Relaxed structures: amorphous Mg52Si48 oxide

A learned potential made each cell by melting and quenching, and set its density. DFT then relaxed only the atoms.

A cell of the glass (Mg17O49Si16), relaxed in r2SCAN:
82
Lattice="10.1005 0 0 0 10.1005 0 0 0 10.1005" pbc="T T T"
O 6.977 0.836 0.186
O 7.682 5.809 0.208
O 2.279 0.046 0.591
O 4.827 8.701 0.624
Si 2.998 4.986 0.657
O 9.804 9.004 0.728
Si 1.329 8.9 0.901
Mg 6.538 2.617 1.085
Mg 2.814 1.834 1.286
O 3.532 6.362 1.39
Mg 6.082 9.935 1.505
Si 9.704 2.514 1.569
O 2.868 3.831 1.748
O 9.714 4.14 1.699
Si 4.658 7.512 1.709
Si 7.257 5.71 1.753
O 6.133 6.838 1.956
O 8.387 1.808 2.279
O 0.926 1.967 2.286
O 6.887 4.253 2.288
O 5.455 1.481 2.354
O 1.459 8.429 2.477
O 8.618 6.312 2.596
Mg 9.304 8.32 2.551
Si 9.67 5.063 3.051
O 7.231 9.522 3.06
O 4.283 8.059 3.188
O 3.095 1.538 3.356
Mg 1.403 0.381 3.519
Si 8.257 0.651 3.513
Mg 2.105 3.354 3.516
O 0.987 5.682 3.543
Mg 2.532 7.103 3.685
O 9.621 9.906 3.655
Si 4.677 1.569 3.776
O 9.162 4.098 4.228
Mg 7.158 3.559 4.342
Mg 5.785 8.708 4.36
O 5.087 2.933 4.563
O 4.973 0.357 4.844
O 7.962 1.493 4.86
O 2.112 3.818 5.4
O 3.489 6.282 5.435
O 1.245 0.842 5.454
O 6.498 5.017 5.547
Mg 0.424 4.956 5.555
Mg 4.378 4.43 5.708
O 6.683 7.693 5.761
O 8.997 6.155 5.935
O 2.194 8.433 5.89
Si 7.411 6.247 6.093
Mg 9.406 1.066 6.254
Mg 4.708 1.197 6.606
Si 1.661 9.837 6.581
Si 3.054 7.217 6.674
Mg 2.108 2.475 6.783
O 4.193 3.048 7.344
O 2.866 0.511 7.379
O 0.253 2.531 7.426
O 0.284 9.627 7.401
O 1.878 6.375 7.549
O 4.154 7.849 7.635
Mg 6.09 8.148 7.654
O 7.192 6.304 7.811
O 5.609 0.266 8.023
O 8.117 1.532 7.981
Si 9.213 2.662 8.546
O 8.72 4.195 8.482
O 7.652 9.065 8.524
Si 7.062 0.46 8.748
Si 8.283 5.688 8.84
O 9.668 6.643 8.839
Mg 9.489 8.744 8.878
Si 4.585 3.175 8.975
Si 1.212 6.506 9.022
Mg 3.753 10.032 9.216
O 6.117 3.248 9.381
O 3.908 4.597 9.492
O 3.838 1.928 9.721
O 1.676 7.906 9.694
O 9.626 2.254 10.062
O 1.542 5.329 10.057

A cell of the glass (Mg17O47Si15), relaxed in r2SCAN:
79
Lattice="9.9612 0 0 0 9.9612 0 0 0 9.9612" pbc="T T T"
Si 4.013 7.237 0.149
Mg 3.985 0.508 0.266
O 4.579 8.67 0.474
O 7.991 2.133 0.957
O 9.439 4.886 1.035
O 2.585 1.413 1.333
Si 6.429 1.917 1.291
Si 7.608 9.301 1.392
O 3.884 6.314 1.536
O 1.429 8.677 1.473
Mg 0.716 0.544 1.676
O 7.125 7.774 1.762
O 5.998 3.254 2.019
O 6.4 0.387 2.063
O 9.017 9.557 2.101
Mg 7.953 4.009 2.16
Mg 0.886 4.663 2.586
Si 2.576 2.024 2.829
Mg 4.791 4.487 2.854
O 1.548 6.444 2.856
O 2.693 3.643 2.991
Si 3.114 6.795 2.985
Mg 0.252 7.995 2.987
O 6.719 5.53 3.174
Si 7.131 7.116 3.268
O 1.138 1.545 3.4
Mg 5.059 9.479 3.365
O 3.546 8.25 3.48
O 3.924 1.392 3.589
O 9.339 3.966 3.709
O 8.599 7.244 3.934
O 3.823 5.77 4.101
O 6.075 7.94 4.172
O 5.48 3.394 4.568
O 0.669 9.008 4.623
Si 4.724 2.018 4.925
Mg 0.162 1.029 5.037
O 5.635 0.618 5.125
Mg 6.513 4.954 5.077
Si 9.599 4.311 5.273
Mg 4.455 7.362 5.266
Mg 2.921 4.345 5.363
O 8.317 0.378 5.516
O 1.024 5.13 5.469
Mg 8.667 8.279 5.637
O 8.218 4.789 6.002
Si 1.386 8.645 6.024
O 3.698 2.45 6.081
Si 6.875 0.258 6.245
O 0.068 2.943 6.208
O 2.753 7.834 6.206
O 5.549 6.065 6.425
O 1.434 0.274 6.62
O 0.264 7.763 6.823
O 6.955 8.69 6.846
Mg 1.54 6.225 7.124
O 3.196 5.165 7.227
O 6.488 1.322 7.379
Si 4.716 5.422 7.672
Mg 7.381 4.435 7.808
Mg 4.769 2.191 7.924
Si 0.015 3.207 7.865
Si 1.809 0.746 8.143
O 5.485 4.051 8.058
O 3.362 0.868 8.435
O 8.493 2.937 8.353
O 0.313 4.803 8.373
O 1.084 2.171 8.471
Mg 6.961 7.797 8.653
O 7.899 5.952 8.939
O 4.946 6.509 8.949
Mg 7.55 1.341 9.026
O 1.084 9.604 9.121
O 2.531 7.312 9.378
Si 9.365 5.667 9.578
O 0.038 7.156 9.717
O 7.576 9.397 9.734
O 5.567 1.657 9.902
Si 1.262 8.185 9.938

A cell of the glass (Mg17O49Si16), relaxed in r2SCAN:
82
Lattice="10.1005 0 0 0 10.1005 0 0 0 10.1005" pbc="T T T"
Si 3.72 4.328 0.032
O 3.325 5.886 0.006
Si 7.38 7.094 0.227
O 7.198 8.662 0.437
Mg 8.367 0.084 0.506
O 8.886 6.515 0.451
Mg 9.337 4.553 0.723
O 2.672 3.344 0.809
Mg 6.352 2.364 0.936
O 5.12 4.254 0.951
Mg 5.512 9.687 1.063
Mg 2.482 9.313 1.184
O 4.613 1.558 1.288
O 6.429 6.468 1.394
Mg 0.394 2.091 1.653
O 7.773 3.59 1.725
O 2.092 1.046 1.769
Si 3.256 2.147 1.835
O 1.124 8.054 1.758
O 9.541 0.393 2.042
O 6.849 0.712 2.054
Si 5.489 5.41 2.081
O 0.402 4.011 2.201
O 4.136 8.694 2.162
O 4.146 6.071 2.683
O 3.422 2.931 3.25
Si 7.574 3.746 3.324
Si 4.048 7.596 3.343
Si 1.011 7.683 3.292
O 6.289 4.828 3.42
O 0.316 6.27 3.527
Si 9.593 0.199 3.646
Si 0.26 4.663 3.638
Si 6.805 0.813 3.687
O 7.036 2.412 4.03
O 2.509 7.695 4.037
O 0.127 8.789 4.131
O 8.834 4.329 4.172
O 0.224 1.462 4.257
O 8.088 10.058 4.254
O 5.536 0.286 4.491
O 1.408 4.078 4.634
O 5.105 7.497 4.56
Si 2.937 3.433 4.716
Mg 5.485 5.654 5.143
O 4.045 4.378 5.379
O 2.733 2.166 5.695
Mg 4.246 0.942 5.813
Mg 0.734 2.3 5.931
Mg 5.844 8.824 5.933
Mg 9.405 8.024 6.038
Mg 2.401 7.945 6.207
O 0.48 6.445 6.305
O 7.623 7.201 6.372
O 3.856 9.29 6.501
O 6.282 4.994 6.831
O 0.789 9.026 6.967
Mg 4.792 3.705 7.132
O 9.795 1.321 7.344
O 5.32 1.835 7.299
O 6.86 9.808 7.285
O 0.848 3.865 7.386
Si 7.38 6.015 7.446
Si 0.315 5.388 7.485
O 3.233 6.703 7.479
O 8.778 5.156 7.831
Si 0.503 0.092 8.068
Si 6.119 0.737 8.237
Mg 3.415 9.646 8.344
Mg 8.797 2.508 8.466
O 1.906 0.809 8.581
O 3.658 3.711 8.677
Mg 1.692 2.779 8.899
O 1.009 6.127 8.88
O 6.831 6.546 8.892
Si 2.605 6.743 8.913
O 7.192 1.583 9.304
O 9.804 9.54 9.35
O 5.055 10.099 9.258
O 2.426 8.262 9.518
O 9.982 2.878 9.936
Mg 0.276 7.759 10.072

A cell of the glass (Mg17O49Si16), relaxed in r2SCAN:
82
Lattice="10.1005 0 0 0 10.1005 0 0 0 10.1005" pbc="T T T"
Mg 9.948 3.691 0.159
Si 7.285 4.424 0.276
O 8.942 8.482 0.25
Mg 10.033 6.75 0.504
O 6.299 8.587 0.515
O 7.733 0.752 0.732
O 8.629 5.167 0.742
O 4.093 7.164 0.682
Si 2.755 8.064 0.83
Si 7.714 9.146 1.041
O 1.057 4.924 1.213
Si 2.413 3.992 1.282
O 1.643 2.47 1.38
O 6.496 3.715 1.481
O 3.273 9.459 1.511
Mg 4.981 8.452 1.967
O 9.322 2.851 2.113
O 1.759 7.511 2.051
Si 0.564 2.019 2.529
Mg 7.413 2.226 2.47
O 9.447 6.859 2.516
O 3.317 4.261 2.624
O 7.671 8.923 2.649
Mg 9.576 4.821 2.714
O 0.386 0.462 2.81
Mg 5.285 4.406 2.85
Mg 2.183 9.573 3.226
Si 0.76 7.084 3.258
O 5.659 6.47 3.411
Mg 7.73 7 3.503
O 1.123 2.709 3.93
O 5.89 2.856 3.868
O 3.982 8.476 3.889
O 1.039 5.702 4.001
Mg 8.954 9.709 4.008
O 8.144 5.019 4.065
O 7.764 1.201 4.224
O 0.732 8.369 4.265
Mg 2.389 4.428 4.472
Si 4.708 7.174 4.514
O 2.559 0.633 4.884
Si 6.705 2.122 5.041
Si 1.608 1.879 5.297
O 3.698 6.097 5.294
O 8.144 7.972 5.292
Si 8.004 4.726 5.645
O 5.524 7.938 5.734
Mg 4.037 9.643 5.725
O 5.715 1.239 6.034
O 0.216 1.321 6.014
O 7.45 3.234 5.992
O 2.291 3.108 6.077
Mg 0.829 7.851 6.116
O 6.935 5.816 6.234
Si 7.002 7.451 6.332
O 9.422 4.938 6.41
O 2.772 8.182 6.648
Si 3.157 6.607 6.834
O 1.637 5.947 6.881
O 0.107 9.15 7.34
Si 0.151 0.666 7.516
O 4.128 0.162 7.636
Si 5.116 1.429 7.586
Si 0.305 5.257 7.659
O 4.423 2.841 7.87
O 7.072 7.914 7.861
O 4.186 6.234 7.97
Mg 2.39 2.878 8.171
O 1.502 1.076 8.283
Mg 2.481 9.444 8.326
O 8.912 0.986 8.387
O 0.693 3.945 8.49
Mg 8.902 8.186 8.463
O 9.81 6.447 8.558
O 6.326 1.228 8.652
Mg 4.625 4.517 8.866
Si 7.723 1.5 9.345
Mg 5.621 7.214 9.31
O 6.29 5.297 9.484
O 8.011 3.092 9.578
O 1.857 8.162 9.621
O 3.169 3.913 9.971

A cell of the glass (Mg17O47Si15), relaxed in r2SCAN:
79
Lattice="9.9612 0 0 0 9.9612 0 0 0 9.9612" pbc="T T T"
O 8.127 2.153 0.131
Mg 7.892 7.648 0.43
Si 5.85 5.87 0.633
Mg 1.319 0.997 0.656
Si 3.871 9.138 0.706
O 2.752 8.003 0.921
Mg 7.864 4.147 0.986
Mg 2.839 4.816 1.07
O 9.737 7.136 1.128
O 7.356 9.419 1.195
O 3.152 0.529 1.482
O 4.48 5.826 1.463
O 7.237 5.976 1.476
Mg 4.717 1.92 1.737
Mg 7.868 1.385 1.93
O 4.896 8.608 1.928
O 9.795 4.465 2.061
O 0.015 1.837 2.311
Si 0.178 6.112 2.327
O 3.505 3.3 2.457
Mg 3.541 7.137 2.547
Si 6.314 9.24 2.498
O 7.159 3.191 2.616
O 1.787 6.085 2.632
O 6.02 0.848 2.761
Si 0.07 3.211 3.157
Mg 2.783 0.032 3.702
O 9.411 6.507 3.739
O 6.848 8.339 3.669
Si 3.13 3.098 3.999
O 1.455 3.391 4.056
Si 7.321 3.585 4.174
O 3.346 8.17 4.286
O 0.878 9.562 4.296
O 8.961 3.471 4.364
Mg 7.527 6.773 4.485
Mg 0.82 7.59 4.534
O 3.524 1.627 4.574
O 6.663 4.976 4.657
O 3.582 4.182 5.124
O 6.729 2.512 5.316
O 8.567 0.711 5.419
Mg 1.718 4.784 5.58
Si 9.959 9.892 5.614
O 1.956 6.654 5.783
Si 3.27 7.602 5.834
Mg 5.202 4.93 6.053
O 9.572 8.374 6.154
Si 7.541 1.54 6.38
Mg 4.671 1.769 6.439
O 4.575 6.839 6.415
O 7.389 7.033 6.559
O 0.895 0.618 6.745
O 2.963 8.878 6.817
O 6.346 0.744 7.126
O 1.068 4.35 7.337
Si 8.611 7.711 7.348
O 8.479 2.313 7.47
O 5.115 3.48 7.496
Si 2.172 0.094 7.646
O 3.122 1.402 7.644
Mg 5.777 7.756 7.76
O 9.702 6.692 8.098
Mg 2.213 3.012 8.27
Si 0.388 5.235 8.521
O 8.021 8.668 8.51
Si 9.11 2.652 8.931
Si 5.021 3.328 9.124
O 9.086 4.323 9.107
O 1.583 9.53 9.071
Mg 6.477 0.369 9.216
O 0.682 2.228 9.231
O 4.707 9.302 9.311
O 6.08 6.958 9.448
O 3.492 3.668 9.562
O 1.496 5.595 9.622
O 5.415 1.932 9.834
Mg 1.242 7.604 9.793
O 6.056 4.381 9.867

A cell of the glass (Mg17O49Si16), relaxed in r2SCAN:
82
Lattice="10.1005 0 0 0 10.1005 0 0 0 10.1005" pbc="T T T"
O 1.601 0.297 0.209
Mg 6.441 9.635 0.434
Mg 9.075 6.018 0.666
O 4.085 9.446 0.833
O 8.468 9.808 0.754
O 7.383 4.909 0.895
O 9.121 2.256 0.973
Si 4.426 7.873 1.204
Mg 0.038 8.831 1.155
O 6.613 1.277 1.339
O 5.115 3.636 1.456
O 6.005 8.044 1.512
Si 8.208 1.073 1.604
Mg 0.676 3.271 1.713
Si 6.419 4.495 2.092
O 9.954 4.928 2.32
O 9.076 7.26 2.301
O 3.462 7.331 2.358
O 2.588 4.129 2.812
O 1.045 9.251 2.775
Mg 5.663 2.004 2.87
O 5.816 5.716 3.015
Mg 7.176 7.408 2.957
O 8.47 0.803 3.209
O 6.922 3.474 3.243
Mg 3.798 5.633 3.241
O 1.479 1.791 3.254
Si 9.688 6.129 3.375
Mg 2.238 7.958 3.747
Si 2.61 2.884 3.802
Si 1.217 0.25 3.933
O 4.042 2.192 3.953
O 6.037 0.501 4.064
O 0.888 6.559 4.268
Si 7.566 0.134 4.409
O 8.41 5.954 4.434
O 7.609 8.628 4.511
O 2.616 9.763 4.702
Mg 6.936 4.7 4.794
Mg 4.339 0.513 4.936
O 3.47 6.651 5.058
O 0.214 0.243 5.151
O 2.148 3.364 5.301
O 9.678 2.986 5.843
O 7.883 0.829 5.921
O 6.01 6.221 5.936
Mg 7.79 7.25 5.868
Mg 1.656 6.207 6.123
O 7.093 3.329 6.229
Si 4.575 6.885 6.249
Si 8.353 2.333 6.495
Si 1.091 2.997 6.469
O 4.777 8.493 6.58
Mg 1.255 9.876 6.719
O 4.842 0.993 6.763
O 1.005 7.732 7.167
Mg 5.684 2.611 7.317
O 1.178 4.421 7.342
O 1.433 1.726 7.356
O 3.728 6.21 7.503
O 8.425 7.952 7.517
Si 4.851 9.742 7.66
Mg 8.054 9.972 7.81
O 8.535 2.007 8.085
Si 9.906 8.108 8.221
O 9.992 9.767 8.231
O 3.439 9.762 8.484
O 6.186 9.71 8.57
Si 0.876 4.52 9.001
O 6.119 2.918 9.148
Si 3.481 5.825 9.075
Mg 0.414 1.415 9.161
O 4.026 4.312 9.236
O 9.416 4.826 9.216
O 1.9 5.747 9.395
Mg 8.036 3.398 9.685
O 9.928 7.561 9.739
O 1.21 3.198 9.84
Si 3.145 0.308 9.986
Si 4.793 3.121 10.037
O 4.237 6.91 9.99
O 3.889 1.775 10.092
